Relaxed surfaces of GeTaW2 (P4/nmm)

Miller indices refer to the conventional cell with roughly a = 3.2 Å, c = 12.3 Å. A slab's termination, or an adsorbate's site, needn't be the most stable one. Unless it was free, the lattice is the bulk crystal's, which may come from another functional.

A (001) slab with H added as an adsorbate (Ge8HTa8W16), relaxed in r2SCAN with the first 20 atoms held:
33
Lattice="6.4994 0 0 0 6.4994 0 0 0 25.53" pbc="T T F"
Ge 2.437 2.437 6.305
Ge 5.687 2.437 6.305
Ge 2.437 5.687 6.305
Ge 5.687 5.687 6.305
Ta 0.812 0.812 7.615
Ta 4.062 0.812 7.615
Ta 0.812 4.062 7.615
Ta 4.062 4.062 7.615
W 2.437 2.437 9.194
W 5.687 2.437 9.194
W 2.437 5.687 9.194
W 5.687 5.687 9.194
W 0.812 0.812 10.745
W 4.062 0.812 10.745
W 0.812 4.062 10.745
W 4.062 4.062 10.745
W 2.437 2.437 12.285
W 5.687 2.437 12.285
W 2.437 5.687 12.285
W 5.687 5.687 12.285
W 0.812 0.812 13.842
W 4.062 0.812 13.831
W 0.812 4.062 13.831
W 4.062 4.062 13.841
Ta 2.442 2.442 15.407
Ta 5.682 2.442 15.407
Ta 2.442 5.682 15.407
Ta 5.682 5.682 15.407
Ge 4.062 0.812 16.697
Ge 0.812 4.062 16.697
Ge 0.812 0.812 16.8
Ge 4.062 4.062 16.829
H 0.812 0.812 18.33

A (001) slab with H added as an adsorbate (Ge8HTa8W16), relaxed in r2SCAN with the first 20 atoms held:
33
Lattice="6.4994 0 0 0 6.4994 0 0 0 25.53" pbc="T T F"
Ge 2.437 2.437 6.305
Ge 5.687 2.437 6.305
Ge 2.437 5.687 6.305
Ge 5.687 5.687 6.305
Ta 0.812 0.812 7.615
Ta 4.062 0.812 7.615
Ta 0.812 4.062 7.615
Ta 4.062 4.062 7.615
W 2.437 2.437 9.194
W 5.687 2.437 9.194
W 2.437 5.687 9.194
W 5.687 5.687 9.194
W 0.812 0.812 10.745
W 4.062 0.812 10.745
W 0.812 4.062 10.745
W 4.062 4.062 10.745
W 2.437 2.437 12.285
W 5.687 2.437 12.285
W 2.437 5.687 12.285
W 5.687 5.687 12.285
W 0.831 0.831 13.83
W 4.044 0.831 13.83
W 0.831 4.044 13.83
W 4.044 4.044 13.83
Ta 5.687 5.687 15.29
Ta 5.687 2.437 15.397
Ta 2.437 5.687 15.397
Ta 2.437 2.437 15.819
Ge 0.731 0.731 16.734
Ge 4.143 0.731 16.734
Ge 0.731 4.143 16.734
Ge 4.143 4.143 16.734
H 2.437 2.437 17.602
